Relaxed structures: Pca21 Bi2MoO6(100) on Fd-3m MgAl2O4(110)

1 cell of Bi2MoO6(100) on 2 of MgAl2O4(110), with [001] along [1-10]; the film is strained by +4.2% and −0.4% in the plane and +0.2% along its normal. The learned potential PET-MAD placed the film on the substrate, for up to three pairs of terminations. DFT then relaxed up to 6 Å on each side of the interface, with the rest of the substrate held and the rest of the film rigid, and the same atoms of each slab alone.

The strained slab of Pca21 Bi2MoO6(100) alone (28 Bi, 14 Mo and 84 O atoms), relaxed in r2SCAN+rVV10:
126
Lattice="5.7005 0 0 0 16.1234 0 0 0 33.6" pbc="T T F"
O 4.646 5.054 7.277
O 2.909 9.508 7.25
O 4.887 13.431 7.386
O 5.385 1.163 7.587
Bi 0.57 6.066 7.935
O 5.075 7.869 7.877
O 2.018 15.811 7.954
O 1.727 2.846 8.436
Bi 0.623 12.302 8.363
Mo 1.118 1.131 8.535
Mo 4.005 9.184 8.502
Bi 4.043 14.793 8.747
Bi 3.998 3.726 8.832
O 4.747 10.831 8.851
O 2.724 13.396 9.742
O 5.679 5.227 9.795
O 2.967 8.627 9.827
O 3.28 1.091 9.874
O 2.83 5.177 9.921
O 5.55 13.384 10.013
O 0.445 0.805 10.175
O 0.025 8.781 10.32
O 1.783 10.9 10.751
O 4.772 2.985 11.024
Bi 3.749 12.024 11.099
Bi 1.208 4.058 11.209
Mo 4.184 1.25 11.36
Bi 3.926 6.493 11.376
Mo 1.333 9.202 11.368
Bi 1.067 14.559 11.491
O 4.561 15.575 11.71
O 1.899 7.469 11.822
O 2.88 1.558 12.501
O 3.318 9.618 12.502
O 0.037 5.217 12.59
O 2.743 13.252 12.593
O 2.838 5.158 12.724
O 5.611 13.276 12.785
O 0.474 9.569 12.88
O 5.681 1.521 12.993
O 1.778 15.599 13.636
O 4.726 7.508 13.699
Bi 1.204 6.47 13.931
Bi 3.992 14.532 13.924
Mo 4.165 9.244 14.01
Mo 1.313 1.198 14.101
Bi 4.06 3.974 14.176
Bi 1.148 12.035 14.187
O 1.877 2.932 14.411
O 4.634 10.965 14.473
O 2.83 8.921 15.115
O 3.319 0.875 15.229
O 0.02 5.231 15.352
O 2.786 13.292 15.352
O 2.867 5.234 15.494
O 5.635 13.296 15.491
O 0.469 0.874 15.623
O 5.68 8.922 15.735
O 4.723 2.936 16.44
O 1.784 10.967 16.377
Bi 1.209 3.975 16.677
Bi 4 12.038 16.665
Mo 4.163 1.2 16.752
Mo 1.315 9.246 16.838
Bi 4.055 6.467 16.914
Bi 1.142 14.53 16.927
O 1.874 7.51 17.151
O 4.635 15.603 17.215
O 2.832 1.524 17.86
O 3.325 9.567 17.969
O 0.019 5.214 18.093
O 2.788 13.275 18.093
O 2.873 5.209 18.24
O 5.638 13.271 18.243
O 0.474 9.569 18.364
O 5.681 1.521 18.477
O 1.778 15.599 19.12
O 4.726 7.508 19.183
Bi 1.204 6.47 19.415
Bi 3.992 14.532 19.408
Mo 4.165 9.244 19.494
Mo 1.313 1.198 19.585
Bi 4.06 3.974 19.66
Bi 1.148 12.035 19.671
O 1.877 2.932 19.895
O 4.634 10.965 19.956
O 2.83 8.921 20.599
O 3.319 0.875 20.713
O 0.02 5.231 20.836
O 2.786 13.292 20.836
O 2.898 5.216 21.017
O 5.609 13.308 21.006
O 0.47 0.817 21.096
O 0.047 8.872 21.083
O 4.752 2.967 21.759
O 1.713 10.992 21.856
Bi 3.929 11.991 22.108
Mo 4.19 1.235 22.219
Bi 1.101 3.928 22.203
Mo 1.336 9.199 22.239
Bi 4.073 6.375 22.406
Bi 0.904 14.535 22.51
O 1.938 7.474 22.593
O 4.638 15.659 22.84
O 2.901 1.655 23.286
O 3.272 9.691 23.43
O 0.004 5.263 23.639
O 2.704 13.155 23.602
O 0.402 9.375 23.706
O 0.124 1.824 23.762
O 2.833 5.214 23.812
O 5.585 13.165 23.887
O 1.876 15.723 24.724
Bi 1.158 6.707 24.767
Bi 1.221 11.779 24.879
Mo 1.137 1.241 25.092
O 4.566 7.565 25.081
Mo 3.962 9.289 25.052
Bi 3.496 14.285 25.215
O 2.212 2.545 25.74
Bi 3.412 4.349 25.667
O 4.882 10.677 25.696
O 2.535 9.219 26.014
O 2.083 13.148 26.231
O 0.033 0.906 26.337
O 1.792 5.373 26.329

The interface (56 Al, 28 Bi, 28 Mg, 14 Mo and 196 O atoms), relaxed in r2SCAN+rVV10:
322
Lattice="5.7005 0 0 0 16.1234 0 0 0 53.76" pbc="T T F"
O 3.697 4.549 6.854
O 3.697 12.611 6.854
O 2.929 1.198 7.059
O 2.929 9.26 7.059
Al 3.006 3.001 7.187
Al 3.006 11.063 7.187
O 1.476 2.97 8.117
Mg 5.477 4.125 8.106
Mg 2.95 5.984 8.053
O 1.476 11.032 8.117
Mg 5.477 12.187 8.106
Mg 2.95 14.045 8.053
Al 1.571 0.89 8.333
O 1.402 7.169 8.262
Al 1.571 8.952 8.333
O 1.402 15.23 8.262
O 4.378 7.204 8.37
O 4.378 15.265 8.37
Al 4.166 0.88 8.475
O 4.21 2.736 8.518
Al 4.166 8.942 8.475
O 4.21 10.797 8.518
O 0.067 0.906 9.394
O 0.067 8.968 9.394
Al 0.059 6.991 9.546
Al 0.059 15.053 9.546
O 2.78 1.151 9.676
O 2.78 9.212 9.676
Al 2.868 3.035 9.821
O 2.862 4.902 9.801
O 0.004 5.119 9.774
Al 2.868 11.097 9.821
O 2.862 12.964 9.801
O 0.004 13.181 9.774
Mg 0.008 1.99 11.058
O 1.563 3.14 11.115
Al 1.419 5.048 11.081
Al 4.286 5.063 11.095
O 1.259 6.923 11.086
O 4.456 6.942 11.107
Mg 0.008 10.051 11.058
O 1.563 11.202 11.115
Al 1.419 13.11 11.081
Al 4.286 13.125 11.095
O 1.259 14.985 11.086
O 4.456 15.004 11.107
O 4.139 3.13 11.167
Mg 2.849 7.974 11.161
O 4.139 11.191 11.167
Mg 2.849 16.036 11.161
O 2.85 4.93 12.369
O 0 5.147 12.369
O 2.85 12.992 12.369
O 0 13.209 12.369
Al 2.85 3.023 12.522
Al 0 7.054 12.522
Al 2.85 11.085 12.522
Al 0 15.116 12.522
O 0 0.899 12.676
O 2.85 1.116 12.676
O 0 8.961 12.676
O 2.85 9.178 12.676
Al 1.425 1.008 13.947
Al 4.275 1.008 13.947
O 1.578 2.915 13.947
O 4.122 2.915 13.947
Mg 0 4.031 13.947
Mg 2.85 6.046 13.947
O 1.272 7.162 13.947
O 4.429 7.162 13.947
Al 1.425 9.069 13.947
Al 4.275 9.069 13.947
O 1.578 10.976 13.947
O 4.122 10.976 13.947
Mg 0 12.093 13.947
Mg 2.85 14.108 13.947
O 1.272 15.224 13.947
O 4.429 15.224 13.947
O 0 0.899 15.219
O 2.85 1.116 15.219
O 0 8.961 15.219
O 2.85 9.178 15.219
Al 2.85 3.023 15.373
Al 0 7.054 15.373
Al 2.85 11.085 15.373
Al 0 15.116 15.373
O 2.85 4.93 15.526
O 0 5.147 15.526
O 2.85 12.992 15.526
O 0 13.209 15.526
Mg 2.85 0 16.798
Mg 0 2.015 16.798
O 1.578 3.131 16.798
O 4.122 3.131 16.798
Al 1.425 5.039 16.798
Al 4.275 5.039 16.798
O 1.272 6.946 16.798
O 4.429 6.946 16.798
Mg 2.85 8.062 16.798
Mg 0 10.077 16.798
O 1.578 11.193 16.798
O 4.122 11.193 16.798
Al 1.425 13.1 16.798
Al 4.275 13.1 16.798
O 1.272 15.007 16.798
O 4.429 15.007 16.798
O 2.85 4.93 18.07
O 0 5.147 18.07
O 2.85 12.992 18.07
O 0 13.209 18.07
Al 2.85 3.023 18.223
Al 0 7.054 18.223
Al 2.85 11.085 18.223
Al 0 15.116 18.223
O 0 0.899 18.376
O 2.85 1.116 18.376
O 0 8.961 18.376
O 2.85 9.178 18.376
Al 1.425 1.008 19.648
Al 4.275 1.008 19.648
O 1.578 2.915 19.648
O 4.122 2.915 19.648
Mg 0 4.031 19.648
Mg 2.85 6.046 19.648
O 1.272 7.162 19.648
O 4.429 7.162 19.648
Al 1.425 9.069 19.648
Al 4.275 9.069 19.648
O 1.578 10.976 19.648
O 4.122 10.976 19.648
Mg 0 12.093 19.648
Mg 2.85 14.108 19.648
O 1.272 15.224 19.648
O 4.429 15.224 19.648
O 0 0.899 20.92
O 2.85 1.116 20.92
O 0 8.961 20.92
O 2.85 9.178 20.92
Al 2.85 3.023 21.073
Al 0 7.054 21.073
Al 2.85 11.085 21.073
Al 0 15.116 21.073
O 2.85 4.93 21.226
O 0 5.147 21.226
O 2.85 12.992 21.226
O 0 13.209 21.226
Mg 2.821 7.956 22.41
Mg 0.014 2.015 22.498
O 1.594 3.128 22.466
O 4.144 3.145 22.473
Al 1.419 5.042 22.509
Al 4.271 5.049 22.509
O 1.23 6.925 22.5
O 4.433 6.932 22.483
Mg 5.682 10.066 22.513
O 1.542 11.22 22.469
O 4.111 11.203 22.468
Al 1.416 13.123 22.521
Al 4.271 13.118 22.505
O 1.267 15.001 22.547
O 4.442 14.991 22.482
Mg 2.869 16.09 22.495
Al 2.902 3.027 23.848
O 2.831 4.932 23.814
O 5.693 5.11 23.804
Al 2.803 11.095 23.814
O 2.848 12.982 23.834
O 5.69 13.201 23.828
O 2.708 9.192 23.877
O 2.954 1.123 24.039
Al 5.636 6.978 24.022
Al 5.663 15.101 24.004
O 0.04 0.893 24.084
O 5.631 8.971 24.16
Al 4.046 8.907 25.106
O 4.106 10.759 25.143
Al 1.501 1.016 25.21
O 1.619 2.82 25.157
O 4.223 7.159 25.204
Al 1.461 8.956 25.172
O 4.178 3.006 25.314
O 1.228 7.21 25.284
O 1.482 11.013 25.306
O 4.373 15.263 25.262
Al 4.303 0.934 25.369
Mg 0.161 4.023 25.394
Mg 5.5 12.076 25.402
Mg 2.687 6.038 25.547
O 1.346 15.297 25.463
Mg 2.94 14.087 25.578
O 2.779 9.183 26.5
Al 2.859 10.998 26.5
Al 2.886 3.054 26.591
O 0.077 1.003 26.661
O 2.843 1.2 26.662
O 3.964 12.511 26.747
O 1.689 4.446 26.926
O 2.225 14.336 27.591
Mo 0.872 15.674 27.584
O 4.749 5.934 27.873
O 4.104 3.304 28.002
O 2.01 11.436 28.046
O 2.126 6.947 28.13
O 5.214 14.781 28.174
Bi 0.374 4.432 28.718
Bi 3.42 13.001 28.735
O 1.381 0.458 28.997
Mo 3.616 6.846 28.972
Bi 3.89 1.5 29.175
Bi 1.472 9.675 29.275
O 4.088 8.533 29.358
O 5.403 2.641 30.344
O 0.23 6.279 30.323
O 3.145 5.976 30.449
O 2.609 2.634 30.499
O 0.039 10.702 30.511
O 2.78 10.814 30.507
O 2.596 14.512 30.769
O 4.693 0.113 31.14
O 1.891 8.275 31.294
Bi 0.993 1.474 31.608
Bi 4.101 9.572 31.636
Mo 1.18 6.654 31.77
Bi 3.799 3.88 31.931
O 4.669 13.107 31.856
Mo 3.952 14.754 31.853
Bi 1.191 11.962 31.957
O 1.641 4.956 32.303
O 5.613 7.101 32.906
O 0.329 15.073 33.05
O 5.544 2.637 33.105
O 2.792 10.727 33.145
O 2.638 2.616 33.271
O 5.612 10.764 33.258
O 3.197 15.09 33.413
O 2.704 7.043 33.526
O 4.501 4.997 34.169
O 1.748 13.029 34.232
Bi 1.014 3.93 34.456
Bi 3.927 11.992 34.464
Mo 1.188 14.765 34.543
Mo 4.036 6.719 34.633
Bi 3.871 1.433 34.719
Bi 1.082 9.495 34.709
O 4.599 8.454 34.944
O 1.657 0.363 35.005
O 5.553 14.443 35.647
O 0.341 6.397 35.761
O 5.509 2.69 35.885
O 2.743 10.752 35.884
O 2.657 2.694 36.023
O 5.59 10.755 36.026
O 3.191 6.395 36.156
O 2.702 14.443 36.268
O 4.507 0.365 36.91
O 1.745 8.457 36.972
Bi 1.022 1.436 37.198
Bi 3.932 9.496 37.21
Mo 1.186 6.721 37.285
Bi 1.077 11.988 37.447
Mo 4.038 14.767 37.371
Bi 3.865 3.928 37.459
O 1.657 5.001 37.748
O 4.597 13.031 37.683
O 5.555 7.045 38.393
O 0.347 15.089 38.502
O 5.51 2.673 38.626
O 2.742 10.735 38.626
O 2.66 2.669 38.776
O 5.596 10.73 38.773
O 3.197 15.09 38.897
O 2.704 7.043 39.01
O 4.501 4.997 39.653
O 1.748 13.029 39.716
Bi 1.014 3.93 39.94
Bi 3.927 11.992 39.948
Mo 1.188 14.765 40.027
Mo 4.036 6.719 40.117
Bi 3.871 1.433 40.203
Bi 1.082 9.495 40.193
O 4.599 8.454 40.428
O 1.657 0.363 40.489
O 5.553 14.443 41.131
O 0.341 6.397 41.245
O 5.509 2.69 41.369
O 2.743 10.752 41.368
O 2.685 2.695 41.542
O 5.603 10.74 41.541
O 3.198 6.37 41.629
O 2.762 14.404 41.697
O 4.486 0.411 42.322
O 1.713 8.498 42.293
Bi 0.935 1.384 42.679
Mo 1.237 6.739 42.742
Bi 3.815 9.407 42.7
Mo 4.045 14.8 42.842
Bi 1.101 11.876 42.948
Bi 3.881 3.849 42.979
O 1.744 5.009 43.294
O 4.649 13.074 43.271
O 5.664 7.02 43.871
O 0.301 15.275 43.948
O 5.513 2.654 44.199
O 2.822 7.359 44.22
O 2.72 10.714 44.153
O 2.617 2.611 44.32
O 5.535 10.679 44.327
O 3.134 15.151 44.281
Bi 1.065 3.982 45.34
O 4.214 5.028 45.35
Bi 3.951 12.068 45.323
O 1.522 13.054 45.414
Mo 0.887 14.726 45.544
Mo 3.677 6.712 45.645
Bi 3.259 1.466 46.073
Bi 0.47 9.612 46.112
O 4.885 7.904 46.299
O 1.821 16.019 46.411
O 5.152 14.547 46.465
O 2.439 6.569 46.814
O 1.842 2.686 46.867
O 4.657 10.729 46.868

The strained slab of Pca21 Bi2MoO6(100) alone (28 Bi, 14 Mo and 84 O atoms), relaxed in r2SCAN+rVV10:
126
Lattice="5.7005 0 0 0 16.1234 0 0 0 33.6" pbc="T T F"
O 1.831 10.875 7.31
O 5.299 15.063 7.322
O 4.354 3.257 7.549
O 4.678 5.967 7.514
O 2.132 7.24 7.617
O 1.992 13.682 7.894
Bi 3.288 12.003 8.141
Bi 0.272 4.31 8.214
Mo 3.566 6.943 8.524
Mo 0.778 14.877 8.54
Bi 3.902 1.613 8.822
Bi 1.018 9.561 8.803
O 1.329 0.421 8.884
O 4.226 8.562 8.911
O 5.459 2.848 9.889
O 0.149 6.092 9.878
O 2.571 10.898 9.885
O 5.555 14.205 9.914
O 2.613 2.765 10.044
O 3.005 6.082 9.991
O 5.46 10.879 10.026
O 2.689 14.501 10.344
O 1.732 8.327 10.745
O 4.503 0.409 10.869
Bi 0.996 1.581 11.211
Bi 3.899 9.707 11.241
Mo 1.104 6.665 11.262
Mo 3.998 14.827 11.423
Bi 3.757 4.029 11.513
Bi 0.874 12.176 11.492
O 1.624 5.023 11.887
O 4.493 13.062 11.88
O 5.536 7.137 12.381
O 0.287 15.174 12.55
O 5.464 2.746 12.651
O 2.656 10.819 12.656
O 2.572 2.715 12.801
O 5.488 10.768 12.777
O 3.13 15.172 12.935
O 2.636 7.125 13.049
O 4.434 5.079 13.691
O 1.681 13.111 13.755
Bi 0.947 4.012 13.979
Bi 3.86 12.074 13.986
Mo 1.12 14.847 14.065
Bi 3.804 1.515 14.242
Mo 3.969 6.801 14.156
Bi 1.015 9.578 14.232
O 1.589 0.445 14.528
O 4.532 8.536 14.466
O 5.485 14.525 15.17
O 0.274 6.479 15.284
O 5.442 2.772 15.408
O 2.676 10.834 15.407
O 2.59 2.776 15.546
O 5.522 10.837 15.549
O 3.124 6.478 15.678
O 2.635 14.526 15.79
O 4.44 0.447 16.432
O 1.677 8.539 16.495
Bi 0.955 1.518 16.72
Bi 3.865 9.578 16.732
Mo 1.118 6.803 16.808
Mo 3.971 14.85 16.893
Bi 3.798 4.01 16.982
Bi 1.01 12.07 16.97
O 4.529 13.113 17.206
O 1.59 5.083 17.271
O 5.488 7.127 17.915
O 0.28 15.171 18.024
O 5.443 2.755 18.148
O 2.675 10.818 18.148
O 2.593 2.751 18.298
O 5.528 10.812 18.295
O 3.13 15.172 18.419
O 2.636 7.125 18.532
O 4.434 5.079 19.175
O 1.681 13.111 19.239
Bi 0.947 4.012 19.463
Bi 3.86 12.074 19.47
Mo 1.12 14.847 19.549
Mo 3.969 6.801 19.64
Bi 3.804 1.515 19.726
Bi 1.015 9.578 19.716
O 1.589 0.445 20.012
O 4.532 8.536 19.95
O 5.485 14.525 20.654
O 0.274 6.479 20.768
O 5.442 2.772 20.891
O 2.676 10.834 20.891
O 2.618 2.777 21.065
O 5.536 10.822 21.064
O 3.131 6.452 21.151
O 2.695 14.486 21.219
O 4.418 0.493 21.845
O 1.646 8.58 21.816
Bi 0.868 1.466 22.202
Bi 3.748 9.489 22.223
Mo 1.17 6.821 22.265
Mo 3.978 14.882 22.364
Bi 3.814 3.931 22.502
Bi 1.034 11.958 22.47
O 1.676 5.091 22.817
O 4.582 13.156 22.794
O 5.596 7.102 23.394
O 0.234 15.358 23.471
O 5.446 2.736 23.721
O 2.755 7.441 23.743
O 2.653 10.796 23.676
O 2.549 2.693 23.843
O 5.468 10.761 23.849
O 3.067 15.233 23.803
Bi 3.884 12.151 24.846
Bi 0.998 4.064 24.863
O 4.147 5.111 24.872
O 1.454 13.136 24.937
Mo 0.82 14.809 25.067
Mo 3.609 6.794 25.167
Bi 3.192 1.548 25.596
Bi 0.403 9.694 25.635
O 4.818 7.986 25.822
O 1.754 16.101 25.934
O 5.085 14.629 25.987
O 2.372 6.651 26.336
O 1.775 2.768 26.389
O 4.589 10.812 26.391

The interface (56 Al, 28 Bi, 28 Mg, 14 Mo and 196 O atoms), relaxed in r2SCAN+rVV10:
322
Lattice="5.7005 0 0 0 16.1234 0 0 0 56" pbc="T T F"
O 3.697 4.549 7.283
O 3.697 12.611 7.283
O 2.929 1.198 7.489
O 2.929 9.26 7.489
Al 3.006 3.001 7.616
Al 3.006 11.063 7.616
O 1.476 2.97 8.546
Mg 5.477 4.125 8.535
Mg 2.95 5.984 8.482
O 1.476 11.032 8.546
Mg 5.477 12.187 8.535
Mg 2.95 14.045 8.482
O 1.402 7.169 8.691
O 1.402 15.23 8.691
Al 1.571 0.89 8.763
O 4.378 7.204 8.799
Al 1.571 8.952 8.763
O 4.378 15.265 8.799
Al 4.166 0.88 8.904
O 4.21 2.736 8.948
Al 4.166 8.942 8.904
O 4.21 10.797 8.948
O 0.067 0.906 9.823
O 0.067 8.968 9.823
Al 0.059 6.991 9.975
Al 0.059 15.053 9.975
O 2.78 1.151 10.105
O 2.78 9.212 10.105
O 2.862 4.902 10.231
O 0.004 5.119 10.203
O 2.862 12.964 10.231
O 0.004 13.181 10.203
Al 2.868 3.035 10.25
Al 2.868 11.097 10.25
Mg 0.008 1.99 11.487
O 1.563 3.14 11.545
Al 1.419 5.048 11.511
Al 4.286 5.063 11.524
O 1.259 6.923 11.516
O 4.456 6.942 11.536
Mg 0.008 10.051 11.487
O 1.563 11.202 11.545
Al 1.419 13.11 11.511
Al 4.286 13.125 11.524
O 1.259 14.985 11.516
O 4.456 15.004 11.536
O 4.139 3.13 11.596
Mg 2.849 7.974 11.59
O 4.139 11.191 11.596
Mg 2.849 16.036 11.59
O 2.85 4.93 12.799
O 0 5.147 12.799
O 2.85 12.992 12.799
O 0 13.209 12.799
Al 2.85 3.023 12.952
Al 0 7.054 12.952
Al 2.85 11.085 12.952
Al 0 15.116 12.952
O 0 0.899 13.105
O 2.85 1.116 13.105
O 0 8.961 13.105
O 2.85 9.178 13.105
Al 1.425 1.008 14.377
Al 4.275 1.008 14.377
O 1.578 2.915 14.377
O 4.122 2.915 14.377
Mg 0 4.031 14.377
Mg 2.85 6.046 14.377
O 1.272 7.162 14.377
O 4.429 7.162 14.377
Al 1.425 9.069 14.377
Al 4.275 9.069 14.377
O 1.578 10.976 14.377
O 4.122 10.976 14.377
Mg 0 12.093 14.377
Mg 2.85 14.108 14.377
O 1.272 15.224 14.377
O 4.429 15.224 14.377
O 0 0.899 15.649
O 2.85 1.116 15.649
O 0 8.961 15.649
O 2.85 9.178 15.649
Al 2.85 3.023 15.802
Al 0 7.054 15.802
Al 2.85 11.085 15.802
Al 0 15.116 15.802
O 2.85 4.93 15.955
O 0 5.147 15.955
O 2.85 12.992 15.955
O 0 13.209 15.955
Mg 2.85 0 17.227
Mg 0 2.015 17.227
O 1.578 3.131 17.227
O 4.122 3.131 17.227
Al 1.425 5.039 17.227
Al 4.275 5.039 17.227
O 1.272 6.946 17.227
O 4.429 6.946 17.227
Mg 2.85 8.062 17.227
Mg 0 10.077 17.227
O 1.578 11.193 17.227
O 4.122 11.193 17.227
Al 1.425 13.1 17.227
Al 4.275 13.1 17.227
O 1.272 15.007 17.227
O 4.429 15.007 17.227
O 2.85 4.93 18.499
O 0 5.147 18.499
O 2.85 12.992 18.499
O 0 13.209 18.499
Al 2.85 3.023 18.652
Al 0 7.054 18.652
Al 2.85 11.085 18.652
Al 0 15.116 18.652
O 0 0.899 18.806
O 2.85 1.116 18.806
O 0 8.961 18.806
O 2.85 9.178 18.806
Al 1.425 1.008 20.078
Al 4.275 1.008 20.078
O 1.578 2.915 20.078
O 4.122 2.915 20.078
Mg 0 4.031 20.078
Mg 2.85 6.046 20.078
O 1.272 7.162 20.078
O 4.429 7.162 20.078
Al 1.425 9.069 20.078
Al 4.275 9.069 20.078
O 1.578 10.976 20.078
O 4.122 10.976 20.078
Mg 0 12.093 20.078
Mg 2.85 14.108 20.078
O 1.272 15.224 20.078
O 4.429 15.224 20.078
O 0 0.899 21.349
O 2.85 1.116 21.349
O 0 8.961 21.349
O 2.85 9.178 21.349
Al 2.85 3.023 21.503
Al 0 7.054 21.503
Al 2.85 11.085 21.503
Al 0 15.116 21.503
O 2.85 4.93 21.656
O 0 5.147 21.656
O 2.85 12.992 21.656
O 0 13.209 21.656
O 1.568 3.14 22.921
O 4.134 3.126 22.891
Al 1.419 5.062 22.922
Al 4.283 5.058 22.908
O 1.257 6.924 22.913
O 4.434 6.931 22.919
Mg 2.84 8.015 22.912
O 1.561 11.201 22.895
O 4.12 11.188 22.902
Al 4.277 13.114 22.942
O 1.259 15.004 22.948
O 4.465 15.023 22.939
Mg 2.856 16.058 22.89
Mg 0.011 1.994 22.96
Mg 5.694 10.054 22.96
Al 1.428 13.104 22.951
Al 2.859 3.061 24.248
O 2.867 4.908 24.205
O 5.69 5.115 24.207
O 2.875 12.991 24.224
Al 2.82 11.058 24.266
O 5.694 13.193 24.257
O 2.837 1.188 24.4
Al 5.692 7.007 24.442
O 2.77 9.165 24.452
Al 0.054 15.058 24.487
O 5.69 8.925 24.553
O 0.092 0.987 24.685
Al 4.204 0.94 25.619
O 4.233 2.837 25.636
O 4.127 10.799 25.635
Al 1.606 0.877 25.714
O 1.34 7.088 25.69
O 4.361 7.161 25.726
Al 1.432 8.898 25.716
Al 4.217 8.946 25.739
O 1.525 11.104 25.677
O 1.42 15.241 25.742
O 4.397 15.323 25.687
Mg 5.623 4.143 25.838
Mg 2.88 5.998 25.837
O 1.567 3.065 25.874
Mg 5.519 12.088 25.856
Mg 2.971 14.081 25.936
Al 3.005 3.048 26.928
Al 2.81 11.088 26.902
O 2.914 1.249 27.009
O 2.799 9.2 27.026
O 0.146 9.181 27.188
O 3.737 12.671 27.206
O 3.556 4.676 27.341
O 1.826 11.093 28.426
Mo 1.222 9.268 28.679
Bi 4.024 6.313 28.942
O 1.593 7.543 28.948
Bi 4.092 12.041 29.343
O 5.477 5.141 29.95
O 2.956 9.449 30.03
O 0.092 9.615 29.958
O 2.705 13.365 30.14
O 2.746 5.206 30.162
O 5.426 13.477 30.158
O 5.306 1.446 30.432
O 1.91 16.006 30.681
O 4.606 7.534 31.041
Bi 1.077 6.311 31.214
Bi 3.84 14.782 31.348
Mo 1.01 1.23 31.422
Mo 3.987 9.217 31.452
Bi 1.071 12.372 31.494
O 1.715 2.881 31.577
Bi 3.957 3.954 31.555
O 4.402 11.002 31.729
O 3.192 0.91 32.698
O 5.598 5.177 32.698
O 2.792 8.875 32.678
O 2.644 13.538 32.762
O 2.727 5.209 32.888
O 5.488 13.497 32.856
O 0.318 0.751 33.016
O 5.615 9.016 33.089
O 4.636 2.951 33.847
O 1.694 11.019 33.802
Bi 3.821 12.163 34.048
Bi 1.03 3.992 34.11
Mo 4.045 1.229 34.18
Bi 3.827 6.505 34.307
Mo 1.206 9.302 34.258
Bi 0.944 14.668 34.375
O 1.744 7.528 34.571
O 4.502 15.619 34.633
O 2.698 1.539 35.275
O 3.187 9.585 35.389
O 5.588 5.23 35.512
O 2.654 13.291 35.513
O 2.735 5.227 35.654
O 5.502 13.287 35.651
O 0.336 9.586 35.783
O 5.548 1.538 35.896
O 1.652 15.617 36.537
O 4.59 7.524 36.6
Bi 1.077 6.485 36.837
Bi 3.868 14.546 36.825
Mo 4.031 9.26 36.913
Mo 1.183 1.214 36.998
Bi 3.922 3.993 37.075
Bi 1.01 12.054 37.087
O 1.742 2.95 37.311
O 4.502 10.981 37.376
O 2.7 8.937 38.02
O 3.193 0.893 38.129
O 5.587 5.246 38.253
O 2.655 13.308 38.253
O 2.741 5.251 38.4
O 5.505 13.312 38.403
O 0.342 0.892 38.524
O 5.549 8.939 38.638
O 4.593 2.952 39.344
O 1.646 10.985 39.28
Bi 1.072 3.99 39.575
Bi 3.86 12.052 39.568
Mo 4.033 1.216 39.654
Mo 1.181 9.263 39.745
Bi 3.927 6.486 39.821
Bi 1.016 14.549 39.831
O 1.744 7.528 40.055
O 4.502 15.619 40.117
O 2.698 1.539 40.759
O 3.187 9.585 40.873
O 5.588 5.23 40.996
O 2.654 13.291 40.997
O 2.735 5.227 41.138
O 5.502 13.287 41.135
O 0.336 9.586 41.267
O 5.548 1.538 41.38
O 1.652 15.617 42.021
O 4.59 7.524 42.084
Bi 1.077 6.485 42.321
Bi 3.868 14.546 42.309
Mo 4.031 9.26 42.397
Mo 1.187 1.192 42.493
Bi 3.899 3.953 42.558
Bi 1.068 12.196 42.569
O 1.784 2.928 42.882
O 4.495 10.939 42.908
O 3.224 0.745 43.539
O 2.756 8.819 43.572
O 5.601 5.218 43.757
O 2.631 13.442 43.779
O 2.768 5.213 43.906
O 5.544 13.445 43.939
O 0.355 0.811 43.972
O 5.666 8.883 44.122
O 1.762 10.991 44.464
O 4.644 2.857 44.961
Mo 3.901 1.196 45.132
Bi 1.141 3.962 45.107
Mo 1.281 9.394 45.139
Bi 3.765 12.124 45.16
Bi 4.024 6.359 45.347
Bi 0.844 14.509 45.505
O 1.754 7.735 45.901
O 4.659 15.893 45.914
O 2.488 1.499 46.074
O 3.185 9.936 46.274
O 5.649 5.331 46.453
O 0.393 10.147 46.547
O 2.231 12.894 46.486
O 2.678 5.285 46.625
O 5.312 13.141 46.764
Bi 1.251 6.524 47.604
O 4.781 7.796 47.565
Mo 3.848 9.308 47.836
Bi 0.884 11.863 47.804
O 2.43 8.867 48.726
O 4.62 10.628 48.714
